Relaxed structures: Pm-3m Cu3Au(111) on P-3m1 HfTe2(0001)

4 cells of Cu3Au(111) on 7 of HfTe2(0001), with [01-1] along [5-4-10]; the film is strained by −0.5% and −0.5% in the plane and +0.4% along its normal. The learned potential PET-MAD placed the film on the substrate, for up to three pairs of terminations. DFT then relaxed up to 6 Å on each side of the interface, with the rest of the substrate held and the rest of the film rigid, and the same atoms of each slab alone.

The interface (24 Au, 72 Cu, 14 Hf and 28 Te atoms), relaxed in r2SCAN+rVV10:
138
Lattice="-1.982 10.2989 0 -7.9281 -6.8659 0 0 0 38.4" pbc="T T F"
Te -7.931 -2.292 7.355
Te -3.967 -2.292 7.355
Te -5.949 1.141 7.355
Te -1.985 1.141 7.355
Te -7.931 4.574 7.355
Te -3.967 4.574 7.355
Te -1.985 8.007 7.355
Hf -5.95 -3.442 9.109
Hf -7.932 -0.009 9.109
Hf -3.968 -0.009 9.109
Hf -5.95 3.424 9.109
Hf -1.986 3.424 9.109
Hf -3.968 6.857 9.109
Hf -1.986 10.29 9.109
Te -7.932 -4.578 10.856
Te -5.95 -1.145 10.856
Te -1.986 -1.145 10.856
Te -7.932 2.288 10.856
Te -3.968 2.288 10.856
Te -5.95 5.721 10.856
Te -1.986 5.721 10.856
Te -7.913 -2.308 14.135
Te -5.916 1.157 14.13
Te -1.995 1.16 14.126
Te -7.927 4.606 14.136
Te -3.933 4.593 14.126
Te -1.974 7.999 14.132
Te -3.95 -2.28 14.174
Hf -7.895 -0.016 15.824
Hf -0.018 -0.002 15.824
Hf -5.928 3.467 15.826
Hf -5.944 -3.428 15.879
Hf -3.949 0.02 15.872
Hf -1.975 3.431 15.865
Hf -3.943 6.85 15.869
Te -7.912 2.294 17.521
Te -7.926 -4.608 17.648
Te -1.948 -1.156 17.643
Te -5.923 -1.117 17.664
Te -3.97 2.32 17.668
Te -5.937 5.718 17.663
Te -1.921 5.713 17.651
Cu -4.275 -3.668 20.248
Cu -2.227 -1.872 20.237
Au -7.729 2.396 20.241
Cu -0.785 2.411 20.234
Cu -3.246 3.25 20.246
Cu -1.302 4.965 20.241
Cu -6.22 -5.317 20.322
Au -6.738 -2.747 20.263
Cu -4.795 -0.994 20.251
Cu -7.171 -0.164 20.298
Cu -0.308 -0.222 20.329
Au -2.767 0.681 20.272
Cu -5.245 1.535 20.28
Cu -5.777 4.157 20.29
Au -3.764 5.831 20.267
Cu -1.805 7.576 20.328
Au -7.738 -5.61 22.427
Cu -5.738 -3.9 22.399
Cu -8.244 -3.04 22.375
Au -3.762 -2.178 22.352
Cu -6.236 -1.33 22.417
Au -8.706 -0.473 22.408
Cu -1.784 -0.466 22.423
Cu -4.275 0.393 22.395
Cu -6.732 1.26 22.393
Cu -9.201 2.112 22.416
Cu -2.269 2.131 22.374
Au -4.75 2.981 22.411
Cu -7.234 3.822 22.39
Cu -2.762 4.674 22.389
Cu -5.245 5.548 22.416
Cu -3.267 7.273 22.394
Cu -5.251 -2.496 24.543
Cu -3.283 -0.791 24.541
Cu -3.771 1.79 24.539
Au -1.792 3.506 24.548
Au -6.749 5.223 24.546
Cu -2.292 6.082 24.539
Cu -4.771 6.949 24.541
Cu -7.241 -4.207 24.55
Cu -7.737 -1.645 24.554
Au -5.76 0.076 24.551
Cu -8.232 0.937 24.554
Cu -1.306 0.934 24.558
Cu -6.252 2.649 24.554
Cu -8.728 3.51 24.559
Cu -4.268 4.373 24.558
Au -2.783 8.655 24.553
Cu -6.258 -5.38 26.695
Cu -4.28 -3.667 26.697
Au -6.756 -2.804 26.699
Cu -2.294 -1.946 26.695
Cu -4.775 -1.087 26.696
Cu -7.249 -0.23 26.695
Cu -0.316 -0.234 26.697
Au -2.792 0.628 26.699
Cu -5.271 1.482 26.697
Au -7.747 2.345 26.699
Cu -0.811 2.346 26.696
Cu -3.285 3.203 26.695
Cu -5.766 4.063 26.696
Cu -1.307 4.915 26.697
Au -3.783 5.778 26.699
Cu -1.802 7.496 26.696
Au -7.745 -5.664 28.822
Cu -5.756 -3.957 28.843
Cu -8.255 -3.091 28.841
Au -3.781 -2.231 28.822
Cu -6.254 -1.361 28.843
Au -8.736 -0.514 28.822
Cu -1.792 -0.524 28.843
Cu -4.291 0.342 28.841
Cu -6.747 1.193 28.843
Cu -9.246 2.058 28.841
Cu -2.29 2.072 28.843
Au -4.772 2.919 28.822
Cu -7.245 3.788 28.843
Cu -2.783 4.625 28.843
Cu -5.282 5.491 28.841
Cu -3.281 7.222 28.843
Cu -7.235 -4.191 30.934
Cu -5.313 -2.525 30.935
Cu -7.713 -1.695 30.935
Cu -3.271 -0.758 30.934
Cu -1.349 0.908 30.935
Cu -8.226 0.959 30.934
Cu -3.749 1.738 30.935
Cu -6.304 2.625 30.935
Cu -8.704 3.454 30.935
Cu -4.262 4.392 30.934
Cu -2.34 6.058 30.935
Cu -4.74 6.887 30.935
Au -5.763 0.058 31.052
Au -1.799 3.491 31.052
Au -6.754 5.208 31.052
Au -2.79 8.641 31.052

The strained slab of Pm-3m Cu3Au(111) alone (24 Au and 72 Cu atoms), relaxed in r2SCAN+rVV10:
96
Lattice="-1.982 10.2989 0 -7.9281 -6.8659 0 0 0 24" pbc="T T F"
Au -6.729 -2.737 6.595
Au -2.765 0.696 6.595
Au -7.72 2.413 6.595
Au -3.756 5.846 6.595
Cu -6.187 -5.301 6.681
Cu -4.266 -3.637 6.678
Cu -2.223 -1.868 6.681
Cu -4.777 -0.983 6.681
Cu -7.178 -0.152 6.681
Cu -0.302 -0.204 6.678
Cu -5.257 1.512 6.678
Cu -0.813 2.45 6.681
Cu -3.214 3.281 6.681
Cu -5.768 4.166 6.681
Cu -1.293 4.945 6.678
Cu -1.804 7.599 6.681
Au -7.719 -5.592 8.79
Cu -5.741 -3.873 8.778
Cu -8.209 -3.017 8.778
Au -3.755 -2.159 8.79
Cu -6.234 -1.307 8.775
Au -8.71 -0.443 8.79
Cu -1.776 -0.439 8.778
Cu -4.245 0.416 8.778
Cu -6.732 1.277 8.778
Cu -9.2 2.132 8.778
Cu -2.27 2.126 8.775
Au -4.746 2.99 8.79
Cu -7.225 3.843 8.775
Cu -2.768 4.71 8.778
Cu -5.236 5.565 8.778
Cu -3.261 7.276 8.775
Cu -7.231 -4.182 10.929
Cu -5.253 -2.47 10.928
Cu -7.727 -1.613 10.928
Cu -3.267 -0.749 10.929
Au -5.747 0.104 10.925
Cu -8.222 0.967 10.929
Cu -1.289 0.963 10.928
Cu -3.763 1.82 10.928
Cu -6.244 2.679 10.928
Cu -8.718 3.536 10.928
Au -1.782 3.537 10.925
Cu -4.258 4.4 10.929
Au -6.738 5.254 10.925
Cu -2.28 6.112 10.928
Cu -4.754 6.969 10.928
Au -2.773 8.687 10.925
Cu -6.242 -5.337 13.069
Cu -4.265 -3.624 13.071
Au -6.74 -2.761 13.073
Cu -2.278 -1.904 13.069
Cu -4.76 -1.044 13.07
Cu -7.233 -0.187 13.069
Cu -0.301 -0.191 13.071
Au -2.776 0.671 13.073
Cu -5.256 1.525 13.071
Au -7.731 2.388 13.073
Cu -0.796 2.389 13.07
Cu -3.269 3.246 13.069
Cu -5.751 4.106 13.07
Cu -1.292 4.958 13.071
Au -3.767 5.821 13.073
Cu -1.787 7.539 13.07
Au -7.729 -5.621 15.196
Cu -5.741 -3.914 15.217
Cu -8.24 -3.048 15.215
Au -3.765 -2.188 15.196
Cu -6.239 -1.318 15.216
Au -8.72 -0.471 15.196
Cu -1.777 -0.481 15.217
Cu -4.276 0.385 15.215
Cu -6.732 1.235 15.217
Cu -9.231 2.101 15.215
Cu -2.275 2.115 15.216
Au -4.756 2.962 15.196
Cu -7.23 3.832 15.216
Cu -2.768 4.668 15.217
Cu -5.267 5.534 15.215
Cu -3.266 7.264 15.216
Cu -7.22 -4.148 17.308
Cu -5.298 -2.482 17.309
Cu -7.698 -1.652 17.309
Cu -3.256 -0.715 17.308
Cu -8.211 1.002 17.308
Cu -1.334 0.951 17.309
Cu -3.734 1.781 17.309
Cu -6.289 2.668 17.309
Cu -8.689 3.497 17.309
Cu -4.247 4.435 17.308
Cu -2.325 6.101 17.309
Cu -4.725 6.93 17.309
Au -5.748 0.101 17.426
Au -1.784 3.534 17.426
Au -6.739 5.251 17.426
Au -2.775 8.684 17.426
